Relaxed surfaces of Nb16N17 (Pmm2)

Miller indices refer to the conventional cell with roughly a = 3.0 Å, b = 2.9 Å, c = 41.7 Å. A slab's termination, or an adsorbate's site, needn't be the most stable one. Unless it was free, the lattice is the bulk crystal's, which may come from another functional.

A (001) slab (17 N and 16 Nb atoms), relaxed in RPBE with the first 27 atoms held:
33
Lattice="2.9082 0 0 0 2.9749 0 0 0 55.0833" pbc="T T F"
Nb 1.454 1.487 10.613
N 0 1.487 12.345
Nb 1.454 0 13.198
N 0 0 14.922
Nb 1.454 1.487 15.778
N 0 1.487 17.497
Nb 1.454 0 18.354
N 0 0 20.072
Nb 1.454 1.487 20.928
N 0 1.487 22.645
Nb 1.454 0 23.501
N 0 0 25.217
Nb 1.454 1.487 26.074
N 0 1.487 27.79
Nb 1.454 0 28.646
N 0 0 30.362
Nb 1.454 1.487 31.219
N 0 1.487 32.934
Nb 1.454 0 33.791
N 0 0 35.506
Nb 1.454 1.487 36.365
N 0 1.487 38.079
Nb 1.454 0 38.94
N 0 0 40.649
Nb 1.454 1.487 41.521
N 0 1.487 43.213
Nb 1.454 0 44.139
N 0 1.487 7.388
Nb 1.454 0 7.985
N 0 0 9.769
N 0 0 45.57
Nb 0 1.487 47.062
N 1.454 0 47.722

A (001) slab with CO added as an adsorbate (1 C, 68 N, 64 Nb and 1 O atoms), relaxed in RPBE with the first 116 atoms held:
134
Lattice="0 5.9498 0 -5.8165 -2.9749 0 0 0 55.0833" pbc="T T F"
N -4.362 0 6.111
N -1.454 0 6.111
N -4.362 2.975 6.111
N -1.454 2.975 6.111
Nb -2.908 -1.487 6.771
Nb -2.908 1.487 6.771
Nb 0 1.487 6.771
Nb 0 4.462 6.771
N -2.908 0 8.264
N 0 0 8.264
N -2.908 2.975 8.264
N 0 2.975 8.264
Nb -4.362 0 9.694
Nb -1.454 0 9.694
Nb -4.362 2.975 9.694
Nb -1.454 2.975 9.694
N -2.908 -1.487 10.62
N -2.908 1.487 10.62
N 0 1.487 10.62
N 0 4.462 10.62
Nb -4.362 -1.487 12.313
Nb -4.362 1.487 12.313
Nb -1.454 1.487 12.313
Nb -1.454 4.462 12.313
N -2.908 0 13.184
N 0 0 13.184
N -2.908 2.975 13.184
N 0 2.975 13.184
Nb -4.362 0 14.893
Nb -1.454 0 14.893
Nb -4.362 2.975 14.893
Nb -1.454 2.975 14.893
N -2.908 -1.487 15.754
N -2.908 1.487 15.754
N 0 1.487 15.754
N 0 4.462 15.754
Nb -4.362 -1.487 17.469
Nb -4.362 1.487 17.469
Nb -1.454 1.487 17.469
Nb -1.454 4.462 17.469
N -2.908 0 18.327
N 0 0 18.327
N -2.908 2.975 18.327
N 0 2.975 18.327
Nb -4.362 0 20.042
Nb -1.454 0 20.042
Nb -4.362 2.975 20.042
Nb -1.454 2.975 20.042
N -2.908 -1.487 20.899
N -2.908 1.487 20.899
N 0 1.487 20.899
N 0 4.462 20.899
Nb -4.362 -1.487 22.615
Nb -4.362 1.487 22.615
Nb -1.454 1.487 22.615
Nb -1.454 4.462 22.615
N -2.908 0 23.471
N 0 0 23.471
N -2.908 2.975 23.471
N 0 2.975 23.471
Nb -4.362 0 25.187
Nb -1.454 0 25.187
Nb -4.362 2.975 25.187
Nb -1.454 2.975 25.187
N -2.908 -1.487 26.043
N -2.908 1.487 26.043
N 0 1.487 26.043
N 0 4.462 26.043
Nb -4.362 -1.487 27.759
Nb -4.362 1.487 27.759
Nb -1.454 1.487 27.759
Nb -1.454 4.462 27.759
N -2.908 0 28.616
N 0 0 28.616
N -2.908 2.975 28.616
N 0 2.975 28.616
Nb -4.362 0 30.332
Nb -1.454 0 30.332
Nb -4.362 2.975 30.332
Nb -1.454 2.975 30.332
N -2.908 -1.487 31.189
N -2.908 1.487 31.189
N 0 1.487 31.189
N 0 4.462 31.189
Nb -4.362 -1.487 32.905
Nb -4.362 1.487 32.905
Nb -1.454 1.487 32.905
Nb -1.454 4.462 32.905
N -2.908 0 33.762
N 0 0 33.762
N -2.908 2.975 33.762
N 0 2.975 33.762
Nb -4.362 0 35.479
Nb -1.454 0 35.479
Nb -4.362 2.975 35.479
Nb -1.454 2.975 35.479
N -2.908 -1.487 36.336
N -2.908 1.487 36.336
N 0 1.487 36.336
N 0 4.462 36.336
Nb -4.362 -1.487 38.055
Nb -4.362 1.487 38.055
Nb -1.454 1.487 38.055
Nb -1.454 4.462 38.055
N -2.908 0 38.912
N 0 0 38.912
N -2.908 2.975 38.912
N 0 2.975 38.912
Nb -4.362 0 40.636
Nb -1.454 0 40.636
Nb -4.362 2.975 40.636
Nb -1.454 2.975 40.636
N -2.908 -1.487 41.489
N -2.908 1.487 41.489
N 0 1.487 41.489
N 0 4.462 41.489
Nb -4.365 -1.487 43.209
Nb -4.365 1.487 43.201
Nb -1.451 1.487 43.21
Nb -1.45 4.462 43.201
N -2.908 0 44.039
N -2.908 2.975 44.039
N 0 0.014 44.088
N 0 2.961 44.088
Nb -1.497 -0.059 45.779
Nb -4.318 0.059 45.778
Nb -4.318 2.916 45.778
Nb -1.497 3.034 45.779
N -2.913 -1.487 46.409
N -2.902 1.488 46.409
N -5.816 1.487 46.453
N -5.815 -1.488 46.788
C -5.809 -1.488 48.042
O -5.803 -1.489 49.212

A (001) slab with CO added as an adsorbate (1 C, 68 N, 64 Nb and 1 O atoms), relaxed in RPBE with the first 120 atoms held:
134
Lattice="0 5.9498 0 -5.8165 -2.9749 0 0 0 55.0833" pbc="T T F"
N -2.908 -1.487 6.138
N -2.908 1.487 6.138
N 0 1.487 6.138
N 0 4.462 6.138
Nb -4.362 0 6.735
Nb -1.454 0 6.735
Nb -4.362 2.975 6.735
Nb -1.454 2.975 6.735
N -2.908 0 8.519
N 0 0 8.519
N -2.908 2.975 8.519
N 0 2.975 8.519
Nb -4.362 -1.487 9.363
Nb -4.362 1.487 9.363
Nb -1.454 1.487 9.363
Nb -1.454 4.462 9.363
N -2.908 -1.487 11.095
N -2.908 1.487 11.095
N 0 1.487 11.095
N 0 4.462 11.095
Nb -4.362 0 11.948
Nb -1.454 0 11.948
Nb -4.362 2.975 11.948
Nb -1.454 2.975 11.948
N -2.908 0 13.672
N 0 0 13.672
N -2.908 2.975 13.672
N 0 2.975 13.672
Nb -4.362 -1.487 14.528
Nb -4.362 1.487 14.528
Nb -1.454 1.487 14.528
Nb -1.454 4.462 14.528
N -2.908 -1.487 16.247
N -2.908 1.487 16.247
N 0 1.487 16.247
N 0 4.462 16.247
Nb -4.362 0 17.104
Nb -1.454 0 17.104
Nb -4.362 2.975 17.104
Nb -1.454 2.975 17.104
N -2.908 0 18.822
N 0 0 18.822
N -2.908 2.975 18.822
N 0 2.975 18.822
Nb -4.362 -1.487 19.678
Nb -4.362 1.487 19.678
Nb -1.454 1.487 19.678
Nb -1.454 4.462 19.678
N -2.908 -1.487 21.395
N -2.908 1.487 21.395
N 0 1.487 21.395
N 0 4.462 21.395
Nb -4.362 0 22.251
Nb -1.454 0 22.251
Nb -4.362 2.975 22.251
Nb -1.454 2.975 22.251
N -2.908 0 23.967
N 0 0 23.967
N -2.908 2.975 23.967
N 0 2.975 23.967
Nb -4.362 -1.487 24.824
Nb -4.362 1.487 24.824
Nb -1.454 1.487 24.824
Nb -1.454 4.462 24.824
N -2.908 -1.487 26.54
N -2.908 1.487 26.54
N 0 1.487 26.54
N 0 4.462 26.54
Nb -4.362 0 27.396
Nb -1.454 0 27.396
Nb -4.362 2.975 27.396
Nb -1.454 2.975 27.396
N -2.908 0 29.112
N 0 0 29.112
N -2.908 2.975 29.112
N 0 2.975 29.112
Nb -4.362 -1.487 29.969
Nb -4.362 1.487 29.969
Nb -1.454 1.487 29.969
Nb -1.454 4.462 29.969
N -2.908 -1.487 31.684
N -2.908 1.487 31.684
N 0 1.487 31.684
N 0 4.462 31.684
Nb -4.362 0 32.541
Nb -1.454 0 32.541
Nb -4.362 2.975 32.541
Nb -1.454 2.975 32.541
N -2.908 0 34.256
N 0 0 34.256
N -2.908 2.975 34.256
N 0 2.975 34.256
Nb -4.362 -1.487 35.115
Nb -4.362 1.487 35.115
Nb -1.454 1.487 35.115
Nb -1.454 4.462 35.115
N -2.908 -1.487 36.829
N -2.908 1.487 36.829
N 0 1.487 36.829
N 0 4.462 36.829
Nb -4.362 0 37.69
Nb -1.454 0 37.69
Nb -4.362 2.975 37.69
Nb -1.454 2.975 37.69
N -2.908 0 39.399
N 0 0 39.399
N -2.908 2.975 39.399
N 0 2.975 39.399
Nb -4.362 -1.487 40.271
Nb -4.362 1.487 40.271
Nb -1.454 1.487 40.271
Nb -1.454 4.462 40.271
N -2.908 -1.487 41.963
N -2.908 1.487 41.963
N 0 1.487 41.963
N 0 4.462 41.963
Nb -4.362 0 42.889
Nb -1.454 0 42.889
Nb -4.362 2.975 42.889
Nb -1.454 2.975 42.889
N -2.908 0 44.31
N 0 0.017 44.329
N -2.908 2.975 44.31
N 0 2.957 44.329
Nb -2.91 1.488 45.792
Nb -2.907 4.462 45.792
Nb 0 4.462 45.796
Nb -0.001 1.487 45.9
N -4.343 0.024 46.47
N -1.474 -0.025 46.47
N -4.343 2.95 46.47
N -1.474 2.999 46.47
C -5.814 -1.487 48.267
O -5.812 -1.488 49.409

A (001) slab with CO added as an adsorbate (1 C, 68 N, 64 Nb and 1 O atoms), relaxed in RPBE with the first 116 atoms held:
134
Lattice="0 5.9498 0 -5.8165 -2.9749 0 0 0 55.0833" pbc="T T F"
N -4.362 0 6.111
N -1.454 0 6.111
N -4.362 2.975 6.111
N -1.454 2.975 6.111
Nb -2.908 -1.487 6.771
Nb -2.908 1.487 6.771
Nb 0 1.487 6.771
Nb 0 4.462 6.771
N -2.908 0 8.264
N 0 0 8.264
N -2.908 2.975 8.264
N 0 2.975 8.264
Nb -4.362 0 9.694
Nb -1.454 0 9.694
Nb -4.362 2.975 9.694
Nb -1.454 2.975 9.694
N -2.908 -1.487 10.62
N -2.908 1.487 10.62
N 0 1.487 10.62
N 0 4.462 10.62
Nb -4.362 -1.487 12.313
Nb -4.362 1.487 12.313
Nb -1.454 1.487 12.313
Nb -1.454 4.462 12.313
N -2.908 0 13.184
N 0 0 13.184
N -2.908 2.975 13.184
N 0 2.975 13.184
Nb -4.362 0 14.893
Nb -1.454 0 14.893
Nb -4.362 2.975 14.893
Nb -1.454 2.975 14.893
N -2.908 -1.487 15.754
N -2.908 1.487 15.754
N 0 1.487 15.754
N 0 4.462 15.754
Nb -4.362 -1.487 17.469
Nb -4.362 1.487 17.469
Nb -1.454 1.487 17.469
Nb -1.454 4.462 17.469
N -2.908 0 18.327
N 0 0 18.327
N -2.908 2.975 18.327
N 0 2.975 18.327
Nb -4.362 0 20.042
Nb -1.454 0 20.042
Nb -4.362 2.975 20.042
Nb -1.454 2.975 20.042
N -2.908 -1.487 20.899
N -2.908 1.487 20.899
N 0 1.487 20.899
N 0 4.462 20.899
Nb -4.362 -1.487 22.615
Nb -4.362 1.487 22.615
Nb -1.454 1.487 22.615
Nb -1.454 4.462 22.615
N -2.908 0 23.471
N 0 0 23.471
N -2.908 2.975 23.471
N 0 2.975 23.471
Nb -4.362 0 25.187
Nb -1.454 0 25.187
Nb -4.362 2.975 25.187
Nb -1.454 2.975 25.187
N -2.908 -1.487 26.043
N -2.908 1.487 26.043
N 0 1.487 26.043
N 0 4.462 26.043
Nb -4.362 -1.487 27.759
Nb -4.362 1.487 27.759
Nb -1.454 1.487 27.759
Nb -1.454 4.462 27.759
N -2.908 0 28.616
N 0 0 28.616
N -2.908 2.975 28.616
N 0 2.975 28.616
Nb -4.362 0 30.332
Nb -1.454 0 30.332
Nb -4.362 2.975 30.332
Nb -1.454 2.975 30.332
N -2.908 -1.487 31.189
N -2.908 1.487 31.189
N 0 1.487 31.189
N 0 4.462 31.189
Nb -4.362 -1.487 32.905
Nb -4.362 1.487 32.905
Nb -1.454 1.487 32.905
Nb -1.454 4.462 32.905
N -2.908 0 33.762
N 0 0 33.762
N -2.908 2.975 33.762
N 0 2.975 33.762
Nb -4.362 0 35.479
Nb -1.454 0 35.479
Nb -4.362 2.975 35.479
Nb -1.454 2.975 35.479
N -2.908 -1.487 36.336
N -2.908 1.487 36.336
N 0 1.487 36.336
N 0 4.462 36.336
Nb -4.362 -1.487 38.055
Nb -4.362 1.487 38.055
Nb -1.454 1.487 38.055
Nb -1.454 4.462 38.055
N -2.908 0 38.912
N 0 0 38.912
N -2.908 2.975 38.912
N 0 2.975 38.912
Nb -4.362 0 40.636
Nb -1.454 0 40.636
Nb -4.362 2.975 40.636
Nb -1.454 2.975 40.636
N -2.908 -1.487 41.489
N -2.908 1.487 41.489
N 0 1.487 41.489
N 0 4.462 41.489
Nb -4.363 -1.493 43.223
Nb -4.363 1.493 43.223
Nb -1.454 1.487 43.219
Nb -1.454 4.462 43.219
N -5.81 0 44.055
N -2.916 0 44.055
N -0.004 0 44.071
N -2.905 2.975 44.071
Nb -4.363 0 45.824
Nb -1.455 0 45.834
Nb -1.455 2.975 45.834
Nb -4.364 2.975 45.951
N -2.891 -1.466 46.447
N -2.891 1.466 46.447
N -0.019 1.509 46.447
N -0.019 4.441 46.447
C -4.364 2.975 48.3
O -4.366 2.975 49.442

A (001) slab with CO added as an adsorbate (1 C, 68 N, 64 Nb and 1 O atoms), relaxed in RPBE with the first 120 atoms held:
134
Lattice="0 5.9498 0 -5.8165 -2.9749 0 0 0 55.0833" pbc="T T F"
N -2.908 -1.487 6.138
N -2.908 1.487 6.138
N 0 1.487 6.138
N 0 4.462 6.138
Nb -4.362 0 6.735
Nb -1.454 0 6.735
Nb -4.362 2.975 6.735
Nb -1.454 2.975 6.735
N -2.908 0 8.519
N 0 0 8.519
N -2.908 2.975 8.519
N 0 2.975 8.519
Nb -4.362 -1.487 9.363
Nb -4.362 1.487 9.363
Nb -1.454 1.487 9.363
Nb -1.454 4.462 9.363
N -2.908 -1.487 11.095
N -2.908 1.487 11.095
N 0 1.487 11.095
N 0 4.462 11.095
Nb -4.362 0 11.948
Nb -1.454 0 11.948
Nb -4.362 2.975 11.948
Nb -1.454 2.975 11.948
N -2.908 0 13.672
N 0 0 13.672
N -2.908 2.975 13.672
N 0 2.975 13.672
Nb -4.362 -1.487 14.528
Nb -4.362 1.487 14.528
Nb -1.454 1.487 14.528
Nb -1.454 4.462 14.528
N -2.908 -1.487 16.247
N -2.908 1.487 16.247
N 0 1.487 16.247
N 0 4.462 16.247
Nb -4.362 0 17.104
Nb -1.454 0 17.104
Nb -4.362 2.975 17.104
Nb -1.454 2.975 17.104
N -2.908 0 18.822
N 0 0 18.822
N -2.908 2.975 18.822
N 0 2.975 18.822
Nb -4.362 -1.487 19.678
Nb -4.362 1.487 19.678
Nb -1.454 1.487 19.678
Nb -1.454 4.462 19.678
N -2.908 -1.487 21.395
N -2.908 1.487 21.395
N 0 1.487 21.395
N 0 4.462 21.395
Nb -4.362 0 22.251
Nb -1.454 0 22.251
Nb -4.362 2.975 22.251
Nb -1.454 2.975 22.251
N -2.908 0 23.967
N 0 0 23.967
N -2.908 2.975 23.967
N 0 2.975 23.967
Nb -4.362 -1.487 24.824
Nb -4.362 1.487 24.824
Nb -1.454 1.487 24.824
Nb -1.454 4.462 24.824
N -2.908 -1.487 26.54
N -2.908 1.487 26.54
N 0 1.487 26.54
N 0 4.462 26.54
Nb -4.362 0 27.396
Nb -1.454 0 27.396
Nb -4.362 2.975 27.396
Nb -1.454 2.975 27.396
N -2.908 0 29.112
N 0 0 29.112
N -2.908 2.975 29.112
N 0 2.975 29.112
Nb -4.362 -1.487 29.969
Nb -4.362 1.487 29.969
Nb -1.454 1.487 29.969
Nb -1.454 4.462 29.969
N -2.908 -1.487 31.684
N -2.908 1.487 31.684
N 0 1.487 31.684
N 0 4.462 31.684
Nb -4.362 0 32.541
Nb -1.454 0 32.541
Nb -4.362 2.975 32.541
Nb -1.454 2.975 32.541
N -2.908 0 34.256
N 0 0 34.256
N -2.908 2.975 34.256
N 0 2.975 34.256
Nb -4.362 -1.487 35.115
Nb -4.362 1.487 35.115
Nb -1.454 1.487 35.115
Nb -1.454 4.462 35.115
N -2.908 -1.487 36.829
N -2.908 1.487 36.829
N 0 1.487 36.829
N 0 4.462 36.829
Nb -4.362 0 37.69
Nb -1.454 0 37.69
Nb -4.362 2.975 37.69
Nb -1.454 2.975 37.69
N -2.908 0 39.399
N 0 0 39.399
N -2.908 2.975 39.399
N 0 2.975 39.399
Nb -4.362 -1.487 40.271
Nb -4.362 1.487 40.271
Nb -1.454 1.487 40.271
Nb -1.454 4.462 40.271
N -2.908 -1.487 41.963
N -2.908 1.487 41.963
N 0 1.487 41.963
N 0 4.462 41.963
Nb -4.362 0 42.889
Nb -1.454 0 42.889
Nb -4.362 2.975 42.889
Nb -1.454 2.975 42.889
N -2.9 0.001 44.292
N -0.008 2.976 44.292
N -5.795 2.975 44.362
N -2.93 2.975 44.362
Nb -2.872 -1.423 45.746
Nb -2.871 1.424 45.749
Nb -0.036 1.552 45.746
Nb -0.037 4.399 45.749
N -4.362 0.001 46.48
N -1.455 0.002 46.467
N -1.452 2.977 46.466
N -4.362 2.976 46.845
C -4.359 2.983 48.095
O -4.356 2.993 49.264
